Relaxed structures: In0.3125Al0.6875N/AlN on GaN(0001)

Each layer is strained to the substrate's lattice, and an alloy is one quasirandom cell.

A superlattice of the two layers (Al39In9N48), relaxed in r2SCAN:
96
Lattice="6.364 0 0 -3.182 5.5114 0 0 0 30.526" pbc="T T T"
N -0.018 3.675 0.5
N 1.714 0.979 0.586
N 4.646 0.996 0.626
N 3.194 3.529 0.567
Al 3.16 1.851 1.297
In 0.016 1.842 1.401
In -1.601 4.589 1.416
In 1.598 4.572 1.365
N 3.041 1.925 3.249
N 1.591 4.438 3.502
N 0.124 1.916 3.563
N -1.599 4.583 3.583
Al 1.63 0.929 4.053
In 4.712 0.93 4.067
Al 3.167 3.643 4.083
Al 0.008 3.693 4.126
N 1.757 0.852 5.938
N 3.186 3.653 6.026
N 0.014 3.819 6.003
N 4.653 0.844 6.177
Al -1.578 4.602 6.6
In 0.05 1.832 6.663
Al 3.178 1.833 6.672
Al 1.596 4.578 6.669
N -1.607 4.603 8.525
N 3.159 1.838 8.556
N 1.594 4.582 8.579
N -0.004 1.821 8.785
Al -0.017 3.694 9.142
Al 3.184 3.659 9.135
Al 1.614 0.907 9.192
Al 4.729 0.914 9.18
N 3.195 3.535 11.019
N -0.03 3.719 10.969
N 1.725 0.966 11.059
N 4.622 0.986 11.08
In 0.006 1.85 11.796
Al 3.156 1.854 11.764
In 1.599 4.575 11.843
In -1.613 4.595 11.913
N 3.038 1.932 13.721
N 0.121 1.926 13.955
N 1.583 4.453 13.984
N -1.595 4.6 14.077
Al 1.604 0.958 14.526
In 4.73 0.956 14.525
Al 3.164 3.652 14.54
Al 0.007 3.673 14.588
N 1.612 0.936 16.44
N 3.183 3.652 16.447
N 0.007 3.673 16.478
N 4.774 0.922 16.651
Al -1.589 4.597 17.008
Al 0.024 1.845 17.064
Al 3.174 1.844 17.091
Al 1.599 4.573 17.063
N 0.019 1.842 18.942
N -1.592 4.596 18.906
N 1.598 4.578 18.941
N 3.172 1.844 18.96
Al 1.593 0.915 19.503
Al 4.78 0.917 19.471
Al 0.001 3.676 19.488
Al 3.188 3.678 19.501
N 1.593 0.913 21.378
N 4.777 0.918 21.359
N -0.002 3.677 21.367
N 3.188 3.678 21.377
Al 0 1.838 21.922
Al 3.187 1.836 21.921
Al -1.587 4.591 21.936
Al 1.591 4.595 21.921
N 0 1.839 23.802
N 3.184 1.837 23.802
N -1.588 4.591 23.813
N 1.59 4.592 23.803
Al 1.591 0.92 24.356
Al 4.775 0.918 24.356
Al 0.003 3.673 24.37
Al 3.181 3.674 24.358
N 1.589 0.919 26.235
N 4.775 0.917 26.234
N 3.179 3.675 26.237
N 0.002 3.672 26.256
Al -0.002 1.828 26.803
Al 3.183 1.835 26.782
Al -1.597 4.597 26.793
Al 1.596 4.599 26.804
N -0.004 1.822 28.689
N 3.182 1.833 28.653
N -1.603 4.6 28.673
N 1.599 4.602 28.69
Al 1.605 0.922 29.235
Al -0.007 3.674 29.194
Al 3.186 3.656 29.225
Al 4.754 0.931 29.255

A superlattice of the two layers (Al41In7N48), relaxed in r2SCAN:
96
Lattice="6.364 0 0 -3.182 5.5114 0 0 0 30.526" pbc="T T T"
N 0.131 1.91 0.735
N 3.06 1.921 0.692
N 1.604 4.439 0.695
N -1.595 4.585 0.762
Al 1.615 0.917 1.331
Al 0.015 3.689 1.34
In 4.761 0.907 1.359
Al 3.174 3.667 1.366
N 1.728 0.845 3.23
N 0.01 3.82 3.249
N 3.18 3.67 3.32
N 4.653 0.843 3.473
Al 3.165 1.831 3.95
Al -1.579 4.6 3.899
In 0.039 1.847 3.974
Al 1.585 4.577 3.967
N -1.603 4.596 5.841
N 3.154 1.833 5.858
N 1.584 4.577 5.892
N -0.007 1.82 6.103
Al 3.179 3.654 6.448
Al 1.61 0.905 6.514
Al 4.725 0.912 6.5
Al -0.018 3.687 6.479
N 3.19 3.53 8.341
N -0.028 3.708 8.315
N 1.719 0.967 8.398
N 4.627 0.987 8.417
Al 3.158 1.854 9.104
In 0.005 1.847 9.173
In -1.62 4.588 9.25
In 1.603 4.574 9.187
N 3.046 1.936 11.078
N 1.597 4.451 11.335
N 0.124 1.925 11.368
N -1.601 4.592 11.421
Al 1.629 0.943 11.888
In 4.717 0.944 11.913
Al 3.168 3.651 11.928
Al 0.011 3.699 11.953
N 1.757 0.862 13.793
N 0.016 3.827 13.84
N 3.189 3.66 13.887
N 4.656 0.854 14.039
In 0.052 1.849 14.524
Al 3.179 1.84 14.548
Al -1.571 4.607 14.462
Al 1.593 4.581 14.527
N -1.59 4.601 16.406
N 1.591 4.578 16.444
N 3.165 1.843 16.454
N 0.005 1.839 16.652
Al 4.755 0.906 17.047
Al 3.185 3.678 17.025
Al 1.604 0.907 17.077
Al -0.004 3.694 17.065
N 4.758 0.909 18.945
N 3.187 3.677 18.93
N 1.605 0.906 18.963
N -0.004 3.693 18.956
Al -0.002 1.836 19.484
Al 3.185 1.838 19.518
Al -1.592 4.592 19.532
Al 1.593 4.594 19.518
N 0 1.837 21.391
N 3.184 1.841 21.409
N -1.593 4.59 21.42
N 1.595 4.591 21.41
Al 1.59 0.922 21.968
Al 4.777 0.92 21.969
Al 0.003 3.669 21.971
Al 3.182 3.673 21.982
N 1.592 0.921 23.865
N 4.776 0.918 23.864
N 0.004 3.671 23.867
N 3.182 3.672 23.875
Al 0.001 1.835 24.436
Al 3.186 1.833 24.436
Al -1.587 4.593 24.426
Al 1.592 4.595 24.437
N 0.001 1.835 26.332
N 3.188 1.833 26.333
N -1.585 4.593 26.316
N 1.593 4.596 26.333
Al 1.593 0.912 26.891
Al 4.778 0.918 26.914
Al -0.001 3.675 26.89
Al 3.191 3.677 26.882
N 1.593 0.909 28.783
N 4.78 0.919 28.824
N -0.004 3.676 28.782
N 3.196 3.679 28.767
Al 3.166 1.855 29.343
Al 1.6 4.565 29.343
Al 0.026 1.849 29.364
Al -1.591 4.588 29.37
